Relaxed crystal structures

SrPm4S5 (R-3m), relaxed in r2SCAN:
{"group": "R-3m", "cell": {"a": 4.079, "c": 49.848}, "sites": [["Sr", "3a", 0, 0, 0], ["Pm", "6c", 0, 0, 0.2004], ["Pm", "6c", 0, 0, 0.4037], ["S", "3b", 0, 0, 0.5], ["S", "6c", 0, 0, 0.1015], ["S", "6c", 0, 0, 0.2974]]}

Sr2HfS4 (Pbam), relaxed in r2SCANh:
{"group": "Pbam", "cell": {"a": 7.333, "b": 11.934, "c": 3.99}, "sites": [["Sr", "4g", 0.0892, 0.3187, 0], ["Hf", "2b", 0, 0, 0.5], ["S", "4g", 0.2203, 0.0497, 0], ["S", "4h", 0.1225, 0.8042, 0.5]]}

Hf9S17 (P3m1), relaxed in r2SCAN:
{"group": "P3m1", "cell": {"a": 10.869, "c": 6.155}, "sites": [["Hf", "3d", 0.1166, 0.8834, 0.4763], ["Hf", "3d", 0.4451, 0.5549, 0.5121], ["Hf", "3d", 0.7774, 0.2226, 0.5], ["S", "1b", "1/3", "2/3", 0.744], ["S", "1c", "2/3", "1/3", 0.7362], ["S", "6e", 0.3258, -0.0016, 0.734], ["S", "3d", 0.2252, 0.7748, 0.2616], ["S", "3d", 0.5546, 0.4454, 0.2681], ["S", "3d", 0.8889, 0.1111, 0.262]]}

Sr8Ga16S31 (P1), relaxed in r2SCAN:
{"group": "P1", "cell": {"a": 11.897, "b": 12, "c": 12.148, "alpha": 104.98, "beta": 104.66, "gamma": 118.68}, "sites": [["Sr", "1a", 0, 0, 0], ["Sr", "1a", 0.003, 0.5183, 0.004], ["Sr", "1a", 0.2488, 0.7563, 0.5011], ["Sr", "1a", 0.251, 0.2619, 0.4974], ["Sr", "1a", 0.4993, 0.5094, 0.0042], ["Sr", "1a", 0.5035, 0.0115, 0.0011], ["Sr", "1a", 0.7474, 0.7577, 0.5016], ["Sr", "1a", 0.753, 0.2612, 0.4988], ["Ga", "1a", 0.0064, 0.3553, 0.2463], ["Ga", "1a", 0.0153, 0.2482, 0.7537], ["Ga", "1a", 0.0953, 0.7467, 0.7522], ["Ga", "1a", 0.1568, 0.024, 0.7511], ["Ga", "1a", 0.2378, 0.4099, 0.2443], ["Ga", "1a", 0.2367, 0.5214, 0.753], ["Ga", "1a", 0.2666, 0.9186, 0.2524], ["Ga", "1a", 0.4838, 0.2754, 0.2472], ["Ga", "1a", 0.489, 0.7717, 0.2514], ["Ga", "1a", 0.5133, 0.2472, 0.7502], ["Ga", "1a", 0.5959, 0.7484, 0.7542], ["Ga", "1a", 0.6584, 0.0263, 0.7536], ["Ga", "1a", 0.7354, 0.5202, 0.7509], ["Ga", "1a", 0.7616, 0.9976, 0.2494], ["Ga", "1a", 0.764, 0.4918, 0.2497], ["Ga", "1a", 0.986, 0.8527, 0.253], ["S", "1a", 0.0426, 0.8015, 0.0879], ["S", "1a", 0.0419, 0.8018, 0.5879], ["S", "1a", 0.0446, 0.3019, 0.5911], ["S", "1a", 0.2065, 0.4667, 0.9179], ["S", "1a", 0.2089, 0.9684, 0.416], ["S", "1a", 0.2098, 0.9683, 0.9152], ["S", "1a", 0.2155, 0.4751, 0.4343], ["S", "1a", 0.276, 0.2345, 0.2414], ["S", "1a", 0.277, 0.7248, 0.7537], ["S", "1a", 0.287, 0.7383, 0.2531], ["S", "1a", 0.3107, 0.2264, 0.749], ["S", "1a", 0.4411, 0.5452, 0.7556], ["S", "1a", 0.4541, 0.5661, 0.2504], ["S", "1a", 0.4675, 0.0763, 0.2493], ["S", "1a", 0.474, 0.0444, 0.7504], ["S", "1a", 0.5445, 0.3031, 0.0858], ["S", "1a", 0.5445, 0.303, 0.5873], ["S", "1a", 0.5427, 0.8027, 0.0881], ["S", "1a", 0.5468, 0.807, 0.591], ["S", "1a", 0.704, 0.4642, 0.4119], ["S", "1a", 0.7084, 0.9672, 0.4136], ["S", "1a", 0.7055, 0.465, 0.9138], ["S", "1a", 0.7142, 0.9718, 0.9188], ["S", "1a", 0.7755, 0.7234, 0.7514], ["S", "1a", 0.7834, 0.6939, 0.2533], ["S", "1a", 0.794, 0.2013, 0.2466], ["S", "1a", 0.8165, 0.2317, 0.7589], ["S", "1a", 0.9393, 0.5434, 0.752], ["S", "1a", 0.9641, 0.0313, 0.2487], ["S", "1a", 0.9676, 0.5293, 0.2464], ["S", "1a", 0.9765, 0.0466, 0.7566]]}

Sr2Bi2S5 (Pnma), relaxed in r2SCAN:
{"group": "Pnma", "cell": {"a": 22.945, "b": 4.113, "c": 10.251}, "sites": [["Sr", "4c", 0.284, 0.25, 0.8133], ["Sr", "4c", 0.5259, 0.25, 0.1784], ["Bi", "4c", 0.4112, 0.25, 0.4993], ["Bi", "4c", 0.6308, 0.25, 0.8561], ["S", "4c", 0.274, 0.75, 0.0261], ["S", "4c", 0.3669, 0.75, 0.6575], ["S", "4c", 0.4759, 0.75, 0.355], ["S", "4c", 0.5778, 0.75, 0.0129], ["S", "4c", 0.6728, 0.75, 0.6928]]}
